Relaxed structures from a DFT study of an O vacancy near the interface of amorphous Al2O3 on amorphous InGaZnO4

They can include metastable forms and reference structures, such as a clean host or a free molecule. Learned potentials proposed many of the starting structures, and made any amorphous part.

A reaction's end (Al52Ga20H2In20O157Zn20), relaxed in r2SCAN:
271
Lattice="11 0 0 0 11 0 0 0 25.6374" pbc="T T T"
O 7.57 9.466 0.215
O 0.296 9.911 0.193
Ga 8.3 3.725 0.309
In 2.564 3.953 0.493
O 5.692 7.165 0.643
Zn 3.586 0.554 0.728
Zn 7.015 0.251 0.769
O 8.95 5.323 1.048
In 9.416 9.1 1.038
Ga 5.694 5.284 1.067
In 3.576 7.503 1.121
O 1.396 7.718 1.141
O 5.848 3.234 1.159
In 10.931 6.142 1.155
O 3.841 5.375 1.327
O 9.109 2.667 1.609
O 0.4 0.967 1.722
O 3.112 2.212 1.681
Zn 0.017 2.907 1.666
O 3.308 9.87 1.687
Zn 1.433 9.651 1.823
O 0.939 4.523 2.148
O 5.793 0.32 2.388
O 8.717 10.662 2.373
O 9.625 7.542 2.509
Ga 5.742 2.157 2.574
O 6.4 5.577 2.841
Zn 8.425 5.828 2.907
Ga 10.295 0.343 3.038
O 4.293 7.725 3.113
O 0.321 9.752 3.438
Ga 2.841 2.084 3.473
Zn 8.842 2.94 3.502
In 4.214 9.926 3.567
O 1.062 6.761 3.731
O 7.128 2.183 3.803
O 4.585 2.76 3.91
Zn 4.981 4.773 3.964
Ga 1.323 4.92 3.964
Ga 10.694 7.981 3.955
In 7.327 10.972 4.115
O 1.519 3.046 4.227
O 9.392 4.62 4.215
Zn 2.887 7.152 4.338
In 6.048 7.384 4.298
O 2.9 0.499 4.425
O 10.04 1.502 4.436
O 5.968 9.453 4.532
O 3.193 5.21 4.579
O 7.947 6.976 4.99
Zn 1.45 10.145 5.009
O 2.93 8.921 5.116
O 8.738 10.087 5.399
Ga 5.824 2.55 5.467
O 6.222 4.366 5.516
Zn 0.144 2.955 5.588
O 10.684 8.205 5.749
O 6.642 0.992 5.928
O 0.869 4.947 5.931
In 8.34 5.078 5.941
O 5.007 6.906 6.105
In 9.694 0.58 6.43
Zn 2.904 1.002 6.513
In 2.818 4.194 6.461
O 4.245 2.501 6.58
In 8.674 8.317 6.586
Zn 0.343 6.621 6.727
O 0.717 10.818 6.661
In 3.917 8.447 6.925
O 1.611 2.478 7.004
O 9.767 2.677 6.988
Zn 5.707 5.507 7.332
O 4.145 10.608 7.296
O 9.45 6.394 7.353
O 1.795 7.806 7.564
O 6.999 8.933 7.75
In 6.384 10.951 7.672
O 7.479 4.524 7.798
Ga 0.782 9.377 7.813
O 4.066 4.622 8.111
O 8.443 0.53 8.161
In 8.127 2.666 8.526
Ga 4.455 2.776 8.51
O 10.081 9.148 8.546
O 6.11 1.949 8.616
In 0.29 2.929 8.589
Zn 8.631 5.613 8.979
O 4.208 8.533 9.036
O 5.97 6.266 9.215
Ga 3.857 10.468 9.178
O 1.95 9.921 9.251
O 3.378 1.385 9.406
O 9.624 3.943 9.579
Zn 2.354 7.881 9.556
In 6.328 8.298 9.63
O 10.818 1.274 9.773
O 1.833 3.699 9.774
O 5.636 10.543 9.927
Ga 9.999 8.03 10.046
In 9.211 0.003 10.076
Zn 1.486 0.495 10.172
Ga 4.749 5.327 10.189
O 0.566 7.114 10.168
O 8.374 7.139 10.203
O 4.681 3.471 10.392
Zn 6.112 1.494 10.582
O 8.06 1.757 10.622
O 3.216 6.429 10.641
In 1.327 5.359 10.872
Ga 3.026 2.743 10.97
O 9.92 9.405 11.341
In 9.44 3.065 11.581
O 2.062 1.359 11.764
Zn 7.517 6.341 11.842
O 3.285 9.262 11.829
O 5.418 5.952 11.941
Ga 4.226 7.516 11.938
O 5.865 8.526 11.974
O 0.084 4.259 12.147
Zn 4.985 10.332 12.12
O 5.134 1.232 12.235
O 8.103 4.552 12.304
O 2.772 4.1 12.356
O 10.057 1.312 12.778
Ga 0.867 1.076 13.115
Ga 9.834 8.746 13.066
O 8.253 7.696 13.192
Al 1.312 3.937 13.346
Zn 4.168 5.08 13.343
Ga 2.245 8.972 13.341
O 0.565 7.953 13.434
O 3.329 7.232 13.526
Ga 5.782 1.977 13.737
O 5.563 3.81 13.81
Al 7.304 4.117 13.774
Ga 6.669 8.478 13.752
O 7.649 2.363 14.001
H 9.715 4.568 14.036
O 1.344 10.548 13.953
O 6.287 10.239 14.062
O 1.135 2.49 14.239
O 1.39 5.25 14.428
O 9.512 9.849 14.5
In 9.12 0.974 14.694
H 9.937 4.299 14.696
Al 0.74 6.82 14.819
O 7.379 5.456 14.95
O 3.115 9.212 15.066
O 5.731 7.586 15.217
O 5.227 1.417 15.426
O 4.085 5.669 15.374
Al 3.688 7.509 15.377
O 10.16 7.08 15.548
Al 1.886 10.327 15.712
Al 6.135 10.903 15.684
Al 5.776 5.64 15.849
O 2.959 3.353 15.885
Al 2.383 5.056 16.031
Al 8.555 6.387 16.019
O 2.014 6.952 16.02
Al 9.804 8.864 15.958
O 10.367 1.939 16.111
Al 1.267 2.478 16.067
O 7.796 0.208 16.23
O 2.068 0.93 16.338
O 8.174 8.174 16.311
O 0.393 9.549 16.429
Al 4.484 2.719 16.469
O 0.55 4.116 16.622
O 5.713 4.023 16.747
O 5.502 9.724 16.8
Al 6.489 8.186 16.922
Al 9.825 3.414 16.951
O 8.869 4.952 17.032
O 8.042 2.659 17.296
O 6.709 6.325 17.305
O 4.077 7.636 17.326
Al 7.259 4.179 17.606
O 2.672 10.073 17.672
Al 7.895 1.009 17.813
O 2.583 5.154 17.834
Al 4.183 9.291 17.883
O 4.213 1.85 17.964
Al 2.544 0.958 18.198
O 1.417 2.415 18.207
Al 0.919 9.475 18.155
Al 2.748 6.834 18.259
Al 1.156 4.248 18.489
O 1.364 7.848 18.62
O 6.457 0.44 18.666
O 10.134 3.317 18.718
O 6.765 8.436 18.698
O 10.182 8.974 18.683
O 9.35 0.69 18.773
O 0.053 5.606 18.896
O 0.846 0.09 18.96
Al 10.878 1.706 18.984
Al 7.199 6.713 19.12
O 7.459 4.644 19.307
O 8.925 6.706 19.332
Al 10.689 7.308 19.311
Al 9.423 4.924 19.359
Al 5.074 1.415 19.501
O 4.558 9.283 19.646
Al 9.492 10.196 19.735
Al 6.383 9.884 19.822
O 3.315 0.76 19.927
O 3.466 6.698 19.91
O 1.878 4.176 20.288
O 5.945 6.308 20.31
O 5.963 2.722 20.451
O 7.986 10.128 20.55
O 0.448 1.802 20.67
Al 4.844 7.681 20.736
Al 0.998 0.073 20.847
Al 6.125 4.548 20.78
O 5.56 0.273 20.909
O 2.063 9.639 20.883
Al 2.945 5.415 20.99
O 0.078 7.362 21.04
Al 3.76 10.348 21.015
O 9.758 4.634 21.057
O 10.43 10.312 21.178
O 6.224 8.689 21.445
Al 1.363 2.994 21.498
O 4.366 4.513 21.607
Al 6.575 1.588 21.833
Al 1.655 8.075 21.789
Al 0.077 5.706 21.894
O 3.65 8.219 22.009
O 1.873 6.228 22.138
Al 7.58 9.553 22.176
O 8.235 2.282 22.26
O 7.161 4.811 22.292
Al 8.81 4.109 22.444
O 2.722 2.382 22.502
O 1.055 0.298 22.65
O 0.546 3.984 22.667
O 3.889 10.871 22.81
Al 4.144 3.34 22.925
O 6.989 0.054 23.034
O 9.047 9.023 23.042
Al 10.604 10.157 22.958
O 5.607 2.36 23.136
O 9.822 5.876 23.185
O 0.744 8.727 23.29
Al 2.51 0.81 23.363
O 5.009 6.383 23.579
Al 4.159 7.87 23.645
Al 6.566 5.726 23.704
Al 9.287 7.408 23.805
Al 5.367 10.791 23.802
Al 8.691 1.665 23.882
O 9.995 0.503 24.207
O 9.322 3.485 24.182
O 7.574 7.121 24.195
O 5.386 9.075 24.244
Al 0.096 3.959 24.336
O 4.056 3.457 24.688
O 2.859 8.048 24.791
O 2.187 0.571 25.03
Al 5.718 2.626 25.027
Al 1.065 8.355 25.029
O 6.697 4.567 25.069
O 7.511 1.931 25.199
O 1.002 5.179 25.2
Al 6.575 8.192 25.214
O 5.218 0.791 25.266
O 0.594 2.599 25.346
O 10.261 7.654 25.266
Al 0.46 0.759 25.503

A reaction's end (Al52Ga20H2In20O157Zn20), relaxed in r2SCAN:
271
Lattice="11 0 0 0 11 0 0 0 25.6374" pbc="T T T"
O 7.577 9.47 0.224
O 0.278 9.902 0.224
Ga 8.286 3.723 0.297
In 2.569 3.943 0.48
Zn 6.891 0.233 0.625
Zn 3.544 0.527 0.652
O 5.716 7.177 0.652
Ga 5.696 5.292 1.072
O 8.972 5.301 1.064
In 10.948 6.124 1.133
In 3.586 7.508 1.061
O 1.393 7.699 1.104
In 9.414 9.078 1.072
O 5.851 3.212 1.161
O 3.84 5.381 1.3
O 3.082 2.191 1.613
O 9.056 2.641 1.61
Zn 10.965 2.874 1.621
O 3.355 9.785 1.559
O 0.392 0.951 1.735
Zn 1.478 9.622 1.816
O 0.919 4.452 2.161
O 5.796 0.27 2.286
O 9.673 7.501 2.531
Ga 5.825 2.084 2.555
O 8.843 10.528 2.561
O 6.417 5.544 2.86
Zn 8.466 5.764 2.928
Ga 10.417 0.282 3.133
O 4.348 7.7 3.079
Ga 2.881 2.002 3.411
In 4.338 9.879 3.436
Zn 8.865 2.824 3.524
O 0.451 9.697 3.494
O 1.12 6.704 3.689
O 7.167 2.022 3.83
O 4.63 2.662 3.878
Ga 1.371 4.857 3.941
Zn 5.037 4.673 3.985
Ga 10.782 7.942 3.957
O 2.944 0.332 4.117
O 9.337 4.518 4.249
In 7.483 10.899 4.239
O 1.673 2.986 4.337
Zn 2.934 7.113 4.279
In 6.083 7.328 4.301
O 6.085 9.4 4.443
O 10.11 1.433 4.537
O 3.242 5.172 4.539
O 7.963 6.908 5.043
Zn 1.655 10.158 5.021
O 3.031 8.826 5.14
Ga 5.764 2.381 5.495
O 6.21 4.194 5.538
Zn 0.125 2.887 5.613
O 8.82 10.084 5.665
O 10.714 8.087 5.754
O 0.856 4.861 5.859
O 6.689 0.905 6.024
In 8.288 4.989 5.965
O 5.102 6.805 6.129
In 2.81 3.997 6.315
O 4.166 2.282 6.552
In 9.835 0.503 6.742
Zn 0.347 6.497 6.714
In 8.753 8.215 6.672
O 0.907 10.712 6.735
In 3.949 8.294 6.945
Zn 2.769 0.884 7.084
O 1.514 2.483 7.13
O 9.736 2.615 7.072
O 4.213 10.396 7.346
Zn 5.656 5.38 7.396
O 9.463 6.245 7.377
O 1.822 7.625 7.602
O 7.447 4.455 7.824
O 7.05 8.79 7.814
In 6.443 10.822 7.753
Ga 0.865 9.223 7.861
O 3.985 4.484 7.979
O 8.466 0.421 8.407
Ga 4.411 2.707 8.495
O 10.168 8.912 8.511
O 6.073 1.887 8.639
In 8.084 2.586 8.56
In 0.258 3.051 8.719
Zn 8.574 5.565 9.024
O 3.325 1.185 9.124
O 4.232 8.315 9.065
Ga 3.901 10.213 9.238
O 5.942 6.088 9.312
O 1.982 9.744 9.327
O 10.943 1.084 9.411
Zn 2.295 7.605 9.582
O 9.51 3.878 9.65
In 6.33 8.137 9.659
O 5.696 10.402 9.898
O 1.597 3.882 10.04
Zn 1.626 0.501 10.05
Ga 10.023 7.992 10.132
O 8.359 7.115 10.237
O 4.543 3.4 10.347
Ga 4.73 5.263 10.401
O 0.528 7.008 10.447
In 9.377 0.243 10.45
Zn 6.048 1.402 10.559
O 7.977 1.796 10.69
O 3.216 6.394 10.777
Ga 2.87 2.969 11.097
O 9.79 9.415 11.368
In 1.29 5.396 11.604
O 2.104 1.407 11.654
In 9.259 3.163 11.697
O 3.429 9.32 11.78
Zn 7.528 6.405 11.967
Ga 4.258 7.498 12.001
O 5.986 8.422 11.998
O 5.398 5.914 12.075
O 5.159 1.149 12.211
Zn 5.123 10.251 12.243
O 7.889 4.576 12.318
O 2.794 4.177 12.445
O 10.09 1.225 12.469
O 10.759 4.291 12.508
Ga 0.899 1.294 13.014
Ga 9.867 8.905 13.179
O 8.369 7.721 13.302
Ga 2.313 9.119 13.271
Zn 4.173 4.936 13.45
O 0.586 8.142 13.416
O 3.263 7.39 13.528
Ga 5.833 1.901 13.691
O 1.43 10.729 13.82
O 7.698 2.272 13.861
O 5.583 3.703 13.885
Al 7.312 4.081 13.875
Ga 6.772 8.463 13.864
O 6.323 10.228 14.052
O 0.724 2.528 14.324
Al 10.998 4.227 14.3
O 1.311 5.455 14.269
H 9.76 5.522 14.475
O 9.532 9.999 14.611
In 9.268 1.125 14.804
Al 0.772 7.043 14.825
H 9.414 3.439 14.954
O 7.316 5.491 14.957
O 3.168 9.35 15.022
O 5.702 7.619 15.202
O 4.075 5.741 15.3
Al 3.708 7.621 15.341
O 5.249 1.409 15.394
Al 1.932 10.481 15.571
Al 8.832 6.37 15.67
Al 6.187 10.929 15.68
O 2.943 3.429 15.753
O 10.347 7.372 15.773
Al 2.38 5.138 15.878
Al 5.75 5.731 15.858
O 2.068 7.045 16
Al 1.299 2.513 16.079
O 7.825 0.308 16.235
O 2.221 1.03 16.249
O 0.412 4.17 16.201
O 8.143 8.15 16.157
Al 9.803 9.028 16.201
O 0.494 9.744 16.332
Al 4.486 2.785 16.357
O 10.461 1.792 16.533
O 5.684 4.09 16.695
Al 9.732 3.492 16.776
O 5.564 9.736 16.773
Al 6.536 8.177 16.911
O 8.862 5.119 17.019
O 8.004 2.804 17.263
O 4.052 7.708 17.284
O 6.541 6.358 17.386
Al 7.231 4.373 17.545
O 2.451 5.204 17.707
O 2.756 10.199 17.676
Al 7.86 1.15 17.795
Al 4.222 9.346 17.838
O 4.245 1.977 17.9
O 1.477 2.561 18.041
Al 1.011 9.61 18.019
Al 2.614 1.071 18.115
Al 2.67 6.899 18.132
O 10.089 9.105 18.375
Al 1.12 4.316 18.54
O 1.33 7.984 18.543
O 6.431 0.524 18.624
O 10.231 3.482 18.554
Al 10.846 1.769 18.673
O 6.782 8.507 18.68
O 0.841 0.186 18.822
O 9.275 0.809 18.786
O 0.066 5.735 18.813
Al 7.182 6.772 19.111
Al 9.417 5.041 19.22
Al 10.664 7.428 19.192
O 7.457 4.751 19.279
O 8.92 6.828 19.298
Al 5.087 1.533 19.44
O 4.555 9.36 19.614
Al 9.453 10.264 19.611
O 3.414 6.744 19.809
Al 6.371 9.96 19.78
O 3.32 0.903 19.86
O 1.848 4.235 20.258
O 5.925 6.389 20.32
O 5.974 2.811 20.421
O 0.429 1.888 20.454
O 7.98 10.168 20.5
Al 0.96 0.171 20.704
Al 4.797 7.751 20.671
Al 6.129 4.629 20.756
O 2.08 9.753 20.83
O 5.547 0.368 20.863
O 9.745 4.718 20.938
Al 2.92 5.486 20.939
O 0.075 7.478 20.933
Al 3.756 10.495 20.918
O 10.444 10.3 21.031
Al 1.292 3.014 21.426
O 6.17 8.775 21.426
O 4.337 4.582 21.578
Al 1.647 8.153 21.715
Al 6.573 1.666 21.794
Al 0.03 5.793 21.778
O 3.596 8.176 21.97
O 1.801 6.266 22.073
Al 7.562 9.6 22.12
O 8.246 2.332 22.227
O 7.17 4.854 22.275
Al 8.851 4.182 22.377
O 0.978 0.424 22.519
O 2.674 2.446 22.463
O 0.433 3.972 22.606
O 3.845 10.915 22.736
Al 10.588 10.206 22.84
Al 4.114 3.39 22.882
O 6.964 0.094 22.988
O 9.036 9.066 22.972
O 5.592 2.425 23.094
O 9.787 5.942 23.082
O 0.741 8.813 23.242
Al 2.446 0.846 23.281
O 5.011 6.403 23.618
Al 4.138 7.876 23.602
Al 6.572 5.745 23.697
Al 5.328 10.806 23.712
Al 8.691 1.705 23.844
Al 9.271 7.458 23.757
O 9.98 0.509 24.164
O 9.301 3.53 24.177
O 7.572 7.152 24.18
O 5.359 9.101 24.225
Al 0.092 3.922 24.3
O 4.039 3.478 24.657
O 2.828 8.04 24.74
O 2.134 0.536 24.947
Al 5.698 2.652 24.989
Al 1.042 8.38 24.987
O 6.687 4.588 25.079
O 5.176 0.809 25.183
O 7.489 1.942 25.154
O 0.994 5.133 25.187
O 10.253 7.662 25.227
Al 6.559 8.212 25.191
O 0.55 2.563 25.329
Al 0.426 0.731 25.487

A reaction's end (Al52Ga20H2In20O157Zn20), relaxed in r2SCAN:
271
Lattice="11 0 0 0 11 0 0 0 25.6374" pbc="T T T"
O 7.567 9.469 0.21
O 0.293 9.914 0.188
Ga 8.297 3.728 0.304
In 2.562 3.956 0.487
O 5.689 7.168 0.639
Zn 3.583 0.556 0.723
Zn 7.012 0.253 0.764
O 8.948 5.326 1.043
In 9.414 9.103 1.033
Ga 5.691 5.287 1.062
In 10.928 6.144 1.15
In 3.574 7.506 1.116
O 1.393 7.721 1.136
O 5.845 3.237 1.154
O 3.838 5.377 1.321
O 9.106 2.67 1.604
O 0.398 0.97 1.717
O 3.109 2.215 1.675
Zn 0.014 2.91 1.66
O 3.305 9.873 1.681
Zn 1.431 9.654 1.817
O 0.936 4.526 2.143
O 5.791 0.323 2.382
O 8.715 10.665 2.369
O 9.623 7.545 2.504
Ga 5.74 2.16 2.569
O 6.397 5.58 2.836
Zn 8.422 5.83 2.902
Ga 10.293 0.346 3.033
O 4.29 7.728 3.108
O 0.319 9.754 3.433
Ga 2.838 2.087 3.468
Zn 8.84 2.943 3.497
In 4.212 9.929 3.562
O 1.061 6.764 3.726
O 7.126 2.185 3.797
O 4.582 2.763 3.905
Ga 10.692 7.983 3.949
Zn 4.979 4.775 3.959
Ga 1.321 4.923 3.959
In 7.324 10.975 4.11
O 1.517 3.049 4.222
O 9.389 4.622 4.21
Zn 2.885 7.155 4.333
In 6.046 7.387 4.292
O 2.897 0.501 4.419
O 10.037 1.505 4.431
O 5.966 9.456 4.526
O 3.191 5.212 4.573
O 7.945 6.979 4.985
Zn 1.448 10.147 5.004
O 2.928 8.924 5.111
O 8.736 10.09 5.394
Ga 5.82 2.553 5.462
O 6.22 4.368 5.511
Zn 0.141 2.959 5.583
O 10.682 8.208 5.744
O 6.637 0.993 5.922
O 0.866 4.95 5.925
In 8.337 5.08 5.936
O 5.004 6.909 6.099
In 9.692 0.583 6.426
Zn 2.9 1.004 6.508
In 2.814 4.196 6.456
O 4.241 2.503 6.574
In 8.672 8.32 6.581
Zn 0.34 6.624 6.722
O 0.715 10.821 6.655
In 3.916 8.45 6.92
O 1.608 2.48 6.999
O 9.764 2.68 6.983
Zn 5.704 5.511 7.327
O 9.448 6.396 7.347
O 4.142 10.612 7.291
O 1.794 7.808 7.557
O 6.995 8.936 7.743
In 6.381 10.954 7.667
O 7.476 4.528 7.794
Ga 0.779 9.378 7.807
O 4.063 4.625 8.105
O 8.44 0.534 8.155
In 8.123 2.67 8.521
Ga 4.451 2.779 8.504
O 10.078 9.148 8.537
O 6.107 1.953 8.61
In 0.286 2.93 8.585
Zn 8.63 5.617 8.973
O 4.206 8.536 9.032
O 5.967 6.27 9.21
O 1.946 9.924 9.246
Ga 3.853 10.472 9.172
O 3.374 1.389 9.401
O 9.622 3.947 9.573
Zn 2.352 7.883 9.55
In 6.327 8.303 9.626
O 10.812 1.276 9.768
O 1.829 3.702 9.768
O 5.631 10.547 9.922
Ga 9.997 8.034 10.04
In 9.202 0.006 10.074
Zn 1.479 0.495 10.168
Ga 4.747 5.331 10.185
O 0.563 7.116 10.16
O 8.372 7.142 10.197
O 4.678 3.474 10.386
Zn 6.108 1.499 10.577
O 8.055 1.764 10.617
O 3.214 6.432 10.636
In 1.324 5.362 10.866
Ga 3.023 2.746 10.964
O 9.924 9.408 11.336
In 9.436 3.07 11.575
O 2.057 1.362 11.758
Zn 7.515 6.345 11.836
O 3.282 9.265 11.824
O 5.416 5.956 11.936
Ga 4.223 7.52 11.933
O 5.862 8.53 11.969
O 0.081 4.264 12.142
Zn 4.982 10.336 12.114
O 5.13 1.236 12.229
O 8.1 4.556 12.299
O 2.768 4.103 12.35
O 10.053 1.316 12.773
Ga 0.863 1.079 13.11
Ga 9.832 8.749 13.061
O 8.25 7.7 13.187
Al 1.308 3.94 13.34
Zn 4.165 5.084 13.338
Ga 2.242 8.976 13.336
O 0.562 7.956 13.43
O 3.326 7.235 13.52
Ga 5.778 1.981 13.732
Ga 6.666 8.482 13.747
O 5.559 3.814 13.804
Al 7.301 4.121 13.769
O 1.341 10.551 13.948
O 7.645 2.366 13.996
H 9.711 4.571 14.029
O 6.285 10.243 14.057
O 1.132 2.494 14.234
O 1.387 5.253 14.423
O 9.509 9.852 14.495
In 9.117 0.978 14.688
H 9.936 4.303 14.689
Al 0.738 6.823 14.814
O 7.376 5.459 14.945
O 3.112 9.215 15.061
O 5.728 7.59 15.212
O 5.223 1.42 15.421
O 4.082 5.673 15.369
Al 3.685 7.513 15.372
O 10.157 7.083 15.543
Al 1.883 10.331 15.707
Al 6.132 10.907 15.679
Al 5.773 5.643 15.844
O 2.956 3.356 15.88
Al 2.38 5.06 16.026
Al 8.553 6.39 16.014
O 2.011 6.955 16.015
Al 9.801 8.868 15.952
O 10.363 1.943 16.105
Al 1.264 2.481 16.061
O 7.793 0.212 16.225
O 2.065 0.933 16.333
O 8.171 8.177 16.306
O 0.39 9.552 16.424
Al 4.481 2.723 16.464
O 0.547 4.119 16.617
O 5.71 4.027 16.742
O 5.499 9.727 16.795
Al 9.821 3.418 16.946
Al 6.486 8.189 16.917
O 8.866 4.956 17.026
O 8.039 2.663 17.291
O 6.705 6.329 17.3
O 4.074 7.64 17.321
Al 7.256 4.183 17.601
O 2.669 10.076 17.667
Al 7.893 1.012 17.808
O 2.58 5.158 17.829
Al 4.18 9.294 17.878
O 4.21 1.854 17.959
Al 2.541 0.962 18.192
O 1.414 2.418 18.202
Al 0.916 9.478 18.15
Al 2.745 6.838 18.254
Al 1.153 4.251 18.483
O 1.361 7.851 18.614
O 6.454 0.443 18.661
O 10.132 3.32 18.713
O 6.762 8.439 18.693
O 10.179 8.978 18.678
O 9.347 0.694 18.768
O 0.05 5.609 18.891
O 0.843 0.093 18.955
Al 10.875 1.71 18.98
Al 7.197 6.717 19.116
O 7.456 4.648 19.302
O 8.922 6.709 19.327
Al 10.686 7.311 19.305
Al 9.42 4.927 19.354
Al 5.071 1.419 19.496
O 4.555 9.286 19.641
Al 9.489 10.2 19.73
Al 6.38 9.888 19.817
O 3.312 0.764 19.921
O 3.463 6.702 19.905
O 1.875 4.179 20.283
O 5.942 6.311 20.305
O 5.961 2.726 20.446
O 7.983 10.131 20.545
O 0.445 1.805 20.665
Al 4.841 7.684 20.731
Al 0.995 0.076 20.842
Al 6.123 4.552 20.775
O 5.557 0.277 20.904
O 2.06 9.642 20.878
Al 2.943 5.418 20.985
O 0.075 7.365 21.035
Al 3.758 10.352 21.01
O 9.755 4.638 21.052
O 10.428 10.315 21.172
O 6.221 8.693 21.44
Al 1.36 2.997 21.492
O 4.363 4.516 21.602
Al 6.572 1.591 21.827
Al 1.652 8.078 21.784
Al 0.075 5.71 21.889
O 3.647 8.222 22.003
O 1.87 6.231 22.133
Al 7.577 9.556 22.17
O 8.232 2.285 22.255
O 7.158 4.814 22.287
Al 8.807 4.112 22.438
O 2.719 2.386 22.497
O 1.052 0.301 22.645
O 0.544 3.987 22.662
O 3.886 10.874 22.805
Al 4.141 3.343 22.92
O 6.986 0.058 23.028
O 9.044 9.026 23.036
Al 10.601 10.16 22.952
O 5.604 2.363 23.131
O 9.819 5.879 23.18
O 0.741 8.73 23.285
Al 2.507 0.813 23.358
O 5.006 6.386 23.574
Al 4.157 7.873 23.64
Al 6.564 5.729 23.699
Al 9.284 7.411 23.8
Al 5.364 10.794 23.796
Al 8.688 1.668 23.877
O 9.992 0.506 24.202
O 9.319 3.488 24.177
O 7.571 7.124 24.19
O 5.384 9.078 24.239
Al 0.093 3.962 24.331
O 4.053 3.46 24.683
O 2.856 8.051 24.786
O 2.184 0.574 25.025
Al 5.716 2.629 25.021
Al 1.062 8.358 25.024
O 6.694 4.57 25.064
O 7.508 1.934 25.194
O 0.999 5.182 25.195
Al 6.572 8.195 25.209
O 5.215 0.794 25.261
O 0.591 2.601 25.341
O 10.258 7.657 25.261
Al 0.457 0.762 25.498
